Relaxed crystal structures

MgAl2Se4 (R-3m), relaxed in rev-vdW-DF2:
{"group": "R-3m", "cell": {"a": 3.898, "c": 38.722}, "sites": [["Mg", "3a", 0, 0, 0], ["Al", "6c", 0, 0, 0.2367], ["Se", "6c", 0, 0, 0.1244], ["Se", "6c", 0, 0, 0.2963]]}

MgGa2Se4 (R-3m), relaxed in rev-vdW-DF2:
{"group": "R-3m", "cell": {"a": 3.925, "c": 38.655}, "sites": [["Mg", "3a", 0, 0, 0], ["Ga", "6c", 0, 0, 0.2365], ["Se", "6c", 0, 0, 0.1254], ["Se", "6c", 0, 0, 0.2971]]}

MgIn2Se4 (R-3m), relaxed in rev-vdW-DF2:
{"group": "R-3m", "cell": {"a": 4.099, "c": 39.88}, "sites": [["Mg", "3a", 0, 0, 0], ["In", "6c", 0, 0, 0.2363], ["Se", "6c", 0, 0, 0.1281], ["Se", "6c", 0, 0, 0.2997]]}

MgAl2Te4 (R-3m), relaxed in rev-vdW-DF2:
{"group": "R-3m", "cell": {"a": 4.239, "c": 42.115}, "sites": [["Mg", "3a", 0, 0, 0], ["Al", "6c", 0, 0, 0.2364], ["Te", "6c", 0, 0, 0.1255], ["Te", "6c", 0, 0, 0.2967]]}

MgIn2Te4 (R-3m), relaxed in rev-vdW-DF2:
{"group": "R-3m", "cell": {"a": 4.412, "c": 43.122}, "sites": [["Mg", "3a", 0, 0, 0], ["In", "6c", 0, 0, 0.2359], ["Te", "6c", 0, 0, 0.1287], ["Te", "6c", 0, 0, 0.2995]]}

MgIn2S4 (R-3m), relaxed in rev-vdW-DF2:
{"group": "R-3m", "cell": {"a": 3.916, "c": 37.923}, "sites": [["Mg", "3a", 0, 0, 0], ["In", "6c", 0, 0, 0.2362], ["S", "6c", 0, 0, 0.1272], ["S", "6c", 0, 0, 0.2994]]}
